Relaxed crystal structures

Ba3Sr3Sb2N2 (P63/mmc), relaxed in r2SCAN+rVV10:
{"group": "P6_3/mmc", "cell": {"a": 7.428, "c": 12.553}, "sites": [["Ba", "6h", 0.8277, 0.6554, 0.25], ["Sr", "6g", 0.5, 0, 0], ["Sb", "2a", 0, 0, 0], ["Sb", "2c", "1/3", "2/3", 0.25], ["N", "4f", "1/3", "2/3", 0.6147]]}

Ra3Sr3Sb2N2 (P63/mmc), relaxed in r2SCAN+rVV10:
{"group": "P6_3/mmc", "cell": {"a": 7.543, "c": 12.758}, "sites": [["Ra", "6h", 0.8301, 0.6602, 0.25], ["Sr", "6g", 0.5, 0, 0], ["Sb", "2a", 0, 0, 0], ["Sb", "2c", "1/3", "2/3", 0.25], ["N", "4f", "1/3", "2/3", 0.6112]]}

Ba3Sr3Bi2N2 (P63/mmc), relaxed in r2SCAN+rVV10:
{"group": "P6_3/mmc", "cell": {"a": 7.496, "c": 12.632}, "sites": [["Ba", "6h", 0.8261, 0.6522, 0.25], ["Sr", "6g", 0.5, 0, 0], ["Bi", "2a", 0, 0, 0], ["Bi", "2c", "1/3", "2/3", 0.25], ["N", "4f", "1/3", "2/3", 0.6143]]}

Ba3Sr3As2N2 (P63/mmc), relaxed in r2SCAN+rVV10:
{"group": "P6_3/mmc", "cell": {"a": 7.232, "c": 12.334}, "sites": [["Ba", "6h", 0.8323, 0.6646, 0.25], ["Sr", "6g", 0.5, 0, 0], ["As", "2a", 0, 0, 0], ["As", "2c", "1/3", "2/3", 0.25], ["N", "4f", "1/3", "2/3", 0.6162]]}

Ba3Ca3Sb2N2 (P63/mmc), relaxed in r2SCAN+rVV10:
{"group": "P6_3/mmc", "cell": {"a": 7.201, "c": 12.18}, "sites": [["Ba", "6h", 0.8302, 0.6604, 0.25], ["Ca", "6g", 0.5, 0, 0], ["Sb", "2a", 0, 0, 0], ["Sb", "2c", "1/3", "2/3", 0.25], ["N", "4f", "1/3", "2/3", 0.6051]]}

Sr3SbN (P63/mmc), relaxed in r2SCAN+rVV10:
{"group": "P6_3/mmc", "cell": {"a": 7.267, "c": 12.206}, "sites": [["Sr", "6h", 0.8221, 0.6442, 0.25], ["Sr", "6g", 0.5, 0, 0], ["Sb", "2a", 0, 0, 0], ["Sb", "2c", "1/3", "2/3", 0.25], ["N", "4f", "1/3", "2/3", 0.6181]]}

Ca3SbN (P63/mmc), relaxed in r2SCAN+rVV10:
{"group": "P6_3/mmc", "cell": {"a": 6.839, "c": 11.404}, "sites": [["Ca", "6h", 0.8195, 0.639, 0.25], ["Ca", "6g", 0.5, 0, 0], ["Sb", "2a", 0, 0, 0], ["Sb", "2c", "1/3", "2/3", 0.25], ["N", "4f", "1/3", "2/3", 0.6155]]}

Ca3BiN (P63/mmc), relaxed in r2SCAN+rVV10:
{"group": "P6_3/mmc", "cell": {"a": 6.904, "c": 11.489}, "sites": [["Ca", "6h", 0.8179, 0.6358, 0.25], ["Ca", "6g", 0.5, 0, 0], ["Bi", "2a", 0, 0, 0], ["Bi", "2c", "1/3", "2/3", 0.25], ["N", "4f", "1/3", "2/3", 0.6152]]}
